Relaxed structures: Fm-3m BaO(100) on Pm-3m KMgF3(100)

1 cell of BaO(100) on 1 of KMgF3(100), with [01-1] along [010]; the film is strained by +1.3% and +1.3% in the plane and −0.6% along its normal. The learned potential PET-MAD placed the film on the substrate, for up to three pairs of terminations. DFT then relaxed up to 6 Å on each side of the interface, with the rest of the substrate held and the rest of the film rigid, and the same atoms of each slab alone.

The interface (7 Ba, 15 F, 5 K, 5 Mg and 7 O atoms), relaxed in r2SCAN+rVV10:
39
Lattice="3.95 0 0 0 3.95 0 0 0 50.4" pbc="T T F"
F 1.971 1.975 7.078
K 3.949 3.949 7.154
F 1.974 0 9.074
Mg 1.972 1.975 9.058
F 3.948 1.975 9.073
F 1.973 1.975 11.05
K 3.947 3.946 11.062
F 1.975 0 13.036
F 0 1.975 13.036
Mg 1.975 1.975 13.036
K 0 0 15.011
F 1.975 1.975 15.011
F 1.975 0 16.986
F 0 1.975 16.986
Mg 1.975 1.975 16.986
K 0 0 18.961
F 1.975 1.975 18.961
F 0.001 1.973 20.941
Mg 1.976 1.973 20.95
F 1.976 3.948 20.941
F 1.977 1.972 22.937
K 0.002 3.946 22.891
F 0.003 1.97 24.864
F 1.978 3.945 24.864
Mg 1.978 1.97 24.968
Ba 0.004 3.944 26.944
O 1.978 1.97 27.011
O 0.004 3.944 29.64
Ba 1.981 1.966 29.662
O 1.982 1.967 32.401
Ba 0.006 3.942 32.401
Ba 1.982 1.967 35.144
O 0.006 3.942 35.144
O 1.982 1.967 37.886
Ba 0.006 3.942 37.886
Ba 1.985 1.971 40.643
O 3.946 3.945 40.699
O 1.975 1.957 43.217
Ba 0.005 3.941 43.344

The strained slab of Fm-3m BaO(100) alone (7 Ba and 7 O atoms), relaxed in r2SCAN+rVV10:
14
Lattice="3.95 0 0 0 3.95 0 0 0 30.24" pbc="T T F"
Ba 3.947 3.934 6.928
O 1.975 1.961 7.054
Ba 1.981 1.964 9.627
O 0.007 3.933 9.552
O 1.991 1.96 12.385
Ba 0.016 3.935 12.385
Ba 1.991 1.96 15.127
O 0.016 3.935 15.127
O 1.991 1.96 17.869
Ba 0.016 3.935 17.869
Ba 1.995 1.964 20.626
O 0.005 3.938 20.682
O 1.984 1.95 23.201
Ba 0.015 3.934 23.327

The interface (7 Ba, 15 F, 5 K, 5 Mg and 7 O atoms), relaxed in r2SCAN+rVV10:
39
Lattice="3.95 0 0 0 3.95 0 0 0 50.4" pbc="T T F"
F 3.947 1.976 6.696
F 1.966 3.95 6.696
Mg 1.971 1.976 6.806
F 1.974 1.975 8.745
K 3.947 3.949 8.69
F 1.971 0.001 10.718
Mg 1.976 1.976 10.726
F 3.948 1.975 10.717
K 0 0 12.706
F 1.975 1.975 12.706
F 1.975 0 14.681
F 0 1.975 14.681
Mg 1.975 1.975 14.681
K 0 0 16.656
F 1.975 1.975 16.656
F 1.975 0 18.631
F 0 1.975 18.631
Mg 1.975 1.975 18.631
F 1.975 1.975 20.616
K 0 3.948 20.611
F 0 1.974 22.595
Mg 1.975 1.974 22.605
F 1.975 3.949 22.595
K 0.003 3.949 24.541
F 1.974 1.974 24.591
Ba 1.98 1.975 27.311
O 3.935 3.936 27.351
O 1.969 1.966 29.994
Ba 0.006 3.946 30.02
Ba 1.976 1.969 32.762
O 0.001 3.944 32.762
O 1.976 1.969 35.505
Ba 0.001 3.944 35.505
Ba 1.976 1.969 38.247
O 0.001 3.944 38.247
Ba 0.005 3.948 41.004
O 1.966 1.972 41.06
O 3.945 3.934 43.578
Ba 1.975 1.968 43.705
